Relaxed structures from a DFT study of CH3O adsorbed on Si-terminated IrSi(011) (axes b < a < c)

They can include metastable forms and reference structures, such as a clean host or a free molecule. Learned potentials proposed many of the starting structures, and made any amorphous part.

A slab (CH3Ir48OSi48), relaxed in rev-vdW-DF2 with the first 48 atoms held:
101
Lattice="13.176 0 0 -5.5698 11.9409 0 0 0 25" pbc="T T F"
Si 6.923 2.416 6
Si -0.296 2.818 6
Si 2.237 5.401 6
Si 8.194 5.803 6
Si -2.449 8.386 6
Si 3.507 8.788 6
Si 6.04 11.371 6
Si -1.179 11.774 6
Ir 0.398 0.6 6.788
Ir 4.62 2.107 6.788
Ir 8.888 3.585 6.788
Ir -0.066 5.092 6.788
Ir 4.201 6.571 6.788
Ir 8.423 8.078 6.788
Ir -0.485 9.556 6.788
Ir 3.737 11.063 6.788
Ir 6.696 0.194 7.05
Ir 10.963 1.672 7.05
Ir 2.009 3.179 7.05
Ir 6.277 4.657 7.05
Ir -2.677 6.164 7.05
Ir 1.59 7.643 7.05
Ir 5.812 9.15 7.05
Ir -3.096 10.628 7.05
Si 2.703 0.961 7.837
Si 8.66 1.364 7.837
Si 11.193 3.947 7.837
Si 3.973 4.349 7.837
Si 6.506 6.932 7.837
Si -0.713 7.334 7.837
Si 1.82 9.917 7.837
Si 7.777 10.319 7.837
Si 12.434 0.724 8.916
Si 5.215 1.126 8.916
Si 7.747 3.709 8.916
Si 0.528 4.111 8.916
Si 3.061 6.694 8.916
Si 9.018 7.096 8.916
Si -1.625 9.68 8.916
Si 4.331 10.082 8.916
Ir 10.131 0.415 9.704
Ir 1.222 1.894 9.704
Ir 5.444 3.401 9.704
Ir 9.712 4.879 9.704
Ir 0.758 6.386 9.704
Ir 5.025 7.864 9.704
Ir -3.929 9.371 9.704
Ir 0.339 10.849 9.704
Ir 7.525 1.502 9.914
Ir -1.378 2.971 9.905
Ir 2.835 4.491 9.909
Ir 7.114 5.963 9.911
Ir -1.856 7.472 9.903
Ir 2.43 8.948 9.892
Ir 6.64 10.46 9.912
Ir -2.257 11.932 9.91
Si 3.514 2.274 10.742
Si -1.17 5.26 10.734
Si 4.817 5.639 10.736
Si 7.312 8.245 10.747
Si 0.133 8.621 10.719
Si -4.554 11.608 10.743
Si 9.503 2.653 10.75
Si 2.628 11.225 10.752
Si 0.112 2.149 11.88
Si 6.153 2.503 11.885
Si 8.607 5.142 11.887
Si 1.421 5.51 11.921
Si 3.926 8.132 11.876
Si -3.234 8.47 11.877
Si -0.763 11.103 11.889
Si 5.262 11.467 11.887
Ir 1.617 7.844 12.517
Ir 6.851 0.287 12.606
Ir 10.983 1.865 12.595
Ir 2.167 3.283 12.58
Ir 6.297 4.848 12.583
Ir -2.503 6.258 12.557
Ir 5.972 9.256 12.606
Ir -3.07 10.812 12.579
Ir 4.207 1.357 12.805
Ir 8.383 2.904 12.816
Ir -0.481 4.339 12.769
Ir 3.685 5.88 12.79
Ir 8.008 7.329 12.809
Ir -0.997 8.829 12.763
Ir 3.324 10.316 12.818
Ir 7.502 11.85 12.809
Si 9.104 0.658 13.413
Si 1.874 1.069 13.408
Si 4.417 3.645 13.402
Si 10.37 4.068 13.424
Si 5.664 7.036 13.414
Si 8.228 9.612 13.415
Si 0.978 9.988 13.415
Si -0.276 6.631 13.624
O -0.051 6.671 15.261
H 0.423 4.727 15.873
H -1.277 5.228 16.154
C -0.229 5.571 16.154
H 0.036 5.917 17.162

A slab (CH3Ir48OSi48), relaxed in rev-vdW-DF2 with the first 48 atoms held:
101
Lattice="13.176 0 0 -5.5698 11.9409 0 0 0 25" pbc="T T F"
Si 6.923 2.416 6
Si -0.296 2.818 6
Si 2.237 5.401 6
Si 8.194 5.803 6
Si -2.449 8.386 6
Si 3.507 8.788 6
Si 6.04 11.371 6
Si -1.179 11.774 6
Ir 0.398 0.6 6.788
Ir 4.62 2.107 6.788
Ir 8.888 3.585 6.788
Ir -0.066 5.092 6.788
Ir 4.201 6.571 6.788
Ir 8.423 8.078 6.788
Ir -0.485 9.556 6.788
Ir 3.737 11.063 6.788
Ir 6.696 0.194 7.05
Ir 10.963 1.672 7.05
Ir 2.009 3.179 7.05
Ir 6.277 4.657 7.05
Ir -2.677 6.164 7.05
Ir 1.59 7.643 7.05
Ir 5.812 9.15 7.05
Ir -3.096 10.628 7.05
Si 2.703 0.961 7.837
Si 8.66 1.364 7.837
Si 11.193 3.947 7.837
Si 3.973 4.349 7.837
Si 6.506 6.932 7.837
Si -0.713 7.334 7.837
Si 1.82 9.917 7.837
Si 7.777 10.319 7.837
Si 12.434 0.724 8.916
Si 5.215 1.126 8.916
Si 7.747 3.709 8.916
Si 0.528 4.111 8.916
Si 3.061 6.694 8.916
Si 9.018 7.096 8.916
Si -1.625 9.68 8.916
Si 4.331 10.082 8.916
Ir 10.131 0.415 9.704
Ir 1.222 1.894 9.704
Ir 5.444 3.401 9.704
Ir 9.712 4.879 9.704
Ir 0.758 6.386 9.704
Ir 5.025 7.864 9.704
Ir -3.929 9.371 9.704
Ir 0.339 10.849 9.704
Ir 7.517 1.501 9.904
Ir -1.373 2.978 9.892
Ir 2.837 4.489 9.912
Ir 7.116 5.962 9.91
Ir -1.848 7.473 9.914
Ir 2.425 8.942 9.905
Ir 6.638 10.462 9.909
Ir -2.258 11.934 9.911
Si 3.509 2.275 10.748
Si 9.505 2.65 10.719
Si 4.819 5.638 10.743
Si 7.317 8.245 10.742
Si 2.633 11.23 10.734
Si -4.555 11.609 10.736
Si -1.176 5.255 10.752
Si 0.13 8.624 10.75
Si 0.123 2.162 11.876
Si 6.139 2.5 11.877
Si 8.611 5.133 11.889
Si 1.459 5.496 11.887
Si 3.915 8.119 11.88
Si -3.219 8.473 11.885
Si -0.765 11.113 11.887
Si 5.225 11.48 11.92
Ir 10.99 1.873 12.516
Ir 6.87 0.288 12.559
Ir 2.169 3.285 12.607
Ir 6.303 4.841 12.579
Ir -2.522 6.258 12.607
Ir 1.61 7.835 12.595
Ir 5.97 9.253 12.581
Ir -3.075 10.819 12.582
Ir 4.205 1.359 12.809
Ir 8.376 2.858 12.763
Ir -0.479 4.345 12.818
Ir 3.699 5.88 12.809
Ir 8.01 7.327 12.805
Ir -0.99 8.874 12.816
Ir 3.322 10.309 12.768
Ir 7.489 11.85 12.79
Si 1.862 1.065 13.414
Si 4.425 3.642 13.415
Si 10.351 4.017 13.415
Si -0.269 6.629 13.413
Si 5.678 7.039 13.409
Si 8.22 9.615 13.402
Si 0.997 10.038 13.424
Si 9.098 0.66 13.624
O 9.327 0.7 15.261
H 4.338 10.732 15.888
H 2.602 11.119 16.12
C 3.625 11.531 16.149
H 3.837 11.893 17.164

A slab (CH3Ir48OSi48), relaxed in rev-vdW-DF2 with the first 48 atoms held:
101
Lattice="13.176 0 0 -5.5698 11.9409 0 0 0 25" pbc="T T F"
Si 6.923 2.416 6
Si -0.296 2.818 6
Si 2.237 5.401 6
Si 8.194 5.803 6
Si -2.449 8.386 6
Si 3.507 8.788 6
Si 6.04 11.371 6
Si -1.179 11.774 6
Ir 0.398 0.6 6.788
Ir 4.62 2.107 6.788
Ir 8.888 3.585 6.788
Ir -0.066 5.092 6.788
Ir 4.201 6.571 6.788
Ir 8.423 8.078 6.788
Ir -0.485 9.556 6.788
Ir 3.737 11.063 6.788
Ir 6.696 0.194 7.05
Ir 10.963 1.672 7.05
Ir 2.009 3.179 7.05
Ir 6.277 4.657 7.05
Ir -2.677 6.164 7.05
Ir 1.59 7.643 7.05
Ir 5.812 9.15 7.05
Ir -3.096 10.628 7.05
Si 2.703 0.961 7.837
Si 8.66 1.364 7.837
Si 11.193 3.947 7.837
Si 3.973 4.349 7.837
Si 6.506 6.932 7.837
Si -0.713 7.334 7.837
Si 1.82 9.917 7.837
Si 7.777 10.319 7.837
Si 12.434 0.724 8.916
Si 5.215 1.126 8.916
Si 7.747 3.709 8.916
Si 0.528 4.111 8.916
Si 3.061 6.694 8.916
Si 9.018 7.096 8.916
Si -1.625 9.68 8.916
Si 4.331 10.082 8.916
Ir 10.131 0.415 9.704
Ir 1.222 1.894 9.704
Ir 5.444 3.401 9.704
Ir 9.712 4.879 9.704
Ir 0.758 6.386 9.704
Ir 5.025 7.864 9.704
Ir -3.929 9.371 9.704
Ir 0.339 10.849 9.704
Ir 7.522 1.507 9.891
Ir -1.377 2.977 9.913
Ir 2.838 4.49 9.911
Ir 7.114 5.962 9.912
Ir -1.855 7.466 9.903
Ir 2.428 8.941 9.905
Ir 6.64 10.46 9.91
Ir -2.255 11.933 9.908
Si 3.516 2.271 10.738
Si 9.503 2.649 10.748
Si 4.823 5.634 10.746
Si 7.317 8.242 10.744
Si 0.131 8.626 10.735
Si 2.626 11.228 10.719
Si -4.554 11.61 10.739
Si -1.171 5.255 10.752
Si 0.109 2.157 11.885
Si 6.149 2.512 11.876
Si 8.608 5.136 11.886
Si 1.461 5.497 11.888
Si 3.915 8.111 11.877
Si -3.227 8.469 11.88
Si -0.737 11.075 11.922
Si 5.257 11.462 11.888
Ir 6.863 0.296 12.52
Ir 10.982 1.851 12.599
Ir 2.173 3.278 12.583
Ir 6.303 4.843 12.603
Ir -2.513 6.26 12.597
Ir 1.601 7.844 12.561
Ir 5.97 9.249 12.581
Ir -3.072 10.815 12.571
Ir 4.212 1.344 12.796
Ir 8.383 2.892 12.812
Ir -0.47 4.347 12.819
Ir 3.697 5.876 12.806
Ir 8.01 7.327 12.809
Ir -0.996 8.856 12.765
Ir 3.297 10.289 12.76
Ir 7.498 11.849 12.803
Si 9.08 0.629 13.408
Si 1.876 1.064 13.402
Si 4.422 3.628 13.414
Si 10.364 4.046 13.412
Si -0.258 6.642 13.427
Si 5.674 7.039 13.414
Si 8.225 9.613 13.408
Si 0.995 10.014 13.627
O 0.828 10.075 15.27
H 0.027 11.908 15.873
H 1.811 11.791 15.963
C 0.869 11.234 16.101
H 0.798 10.895 17.142

A slab (CH3Ir48OSi48), relaxed in rev-vdW-DF2 with the first 48 atoms held:
101
Lattice="13.176 0 0 -5.5698 11.9409 0 0 0 25" pbc="T T F"
Si 6.923 2.416 6
Si -0.296 2.818 6
Si 2.237 5.401 6
Si 8.194 5.803 6
Si -2.449 8.386 6
Si 3.507 8.788 6
Si 6.04 11.371 6
Si -1.179 11.774 6
Ir 0.398 0.6 6.788
Ir 4.62 2.107 6.788
Ir 8.888 3.585 6.788
Ir -0.066 5.092 6.788
Ir 4.201 6.571 6.788
Ir 8.423 8.078 6.788
Ir -0.485 9.556 6.788
Ir 3.737 11.063 6.788
Ir 6.696 0.194 7.05
Ir 10.963 1.672 7.05
Ir 2.009 3.179 7.05
Ir 6.277 4.657 7.05
Ir -2.677 6.164 7.05
Ir 1.59 7.643 7.05
Ir 5.812 9.15 7.05
Ir -3.096 10.628 7.05
Si 2.703 0.961 7.837
Si 8.66 1.364 7.837
Si 11.193 3.947 7.837
Si 3.973 4.349 7.837
Si 6.506 6.932 7.837
Si -0.713 7.334 7.837
Si 1.82 9.917 7.837
Si 7.777 10.319 7.837
Si 12.434 0.724 8.916
Si 5.215 1.126 8.916
Si 7.747 3.709 8.916
Si 0.528 4.111 8.916
Si 3.061 6.694 8.916
Si 9.018 7.096 8.916
Si -1.625 9.68 8.916
Si 4.331 10.082 8.916
Ir 10.131 0.415 9.704
Ir 1.222 1.894 9.704
Ir 5.444 3.401 9.704
Ir 9.712 4.879 9.704
Ir 0.758 6.386 9.704
Ir 5.025 7.864 9.704
Ir -3.929 9.371 9.704
Ir 0.339 10.849 9.704
Ir 7.524 1.505 9.912
Ir -1.375 2.976 9.91
Ir 2.839 4.488 9.913
Ir 7.109 5.953 9.903
Ir -1.85 7.478 9.908
Ir 2.428 8.948 9.911
Ir 6.635 10.457 9.905
Ir -2.256 11.932 9.891
Si 3.512 2.269 10.748
Si 9.505 2.652 10.744
Si -1.171 5.259 10.739
Si 7.321 8.243 10.735
Si 0.131 8.624 10.738
Si 2.625 11.23 10.746
Si -4.552 11.604 10.719
Si 4.816 5.638 10.752
Si 0.117 2.146 11.888
Si 6.144 2.51 11.886
Si 8.598 5.134 11.88
Si 1.467 5.489 11.885
Si 3.922 8.126 11.888
Si -3.269 8.492 11.922
Si -0.764 11.113 11.877
Si 5.254 11.455 11.877
Ir -3.074 10.823 12.52
Ir 6.853 0.297 12.603
Ir 10.986 1.857 12.581
Ir 2.164 3.272 12.599
Ir 6.293 4.847 12.597
Ir -2.518 6.265 12.571
Ir 1.61 7.833 12.583
Ir 5.99 9.245 12.561
Ir 4.205 1.357 12.812
Ir 8.383 2.894 12.809
Ir -0.48 4.341 12.803
Ir 3.697 5.89 12.819
Ir 8.006 7.32 12.766
Ir -1.004 8.863 12.796
Ir 3.321 10.313 12.806
Ir 7.489 11.816 12.76
Si 9.108 0.655 13.414
Si 1.859 1.032 13.408
Si 4.414 3.64 13.412
Si 10.363 4.054 13.407
Si -0.271 6.628 13.402
Si 5.687 7.052 13.427
Si 0.977 10.02 13.414
Si 8.214 9.613 13.628
O 8.339 9.487 15.271
H -2.847 9.69 15.878
H -3.834 11.179 15.993
C -3.85 10.083 16.112
H -4.11 9.836 17.149
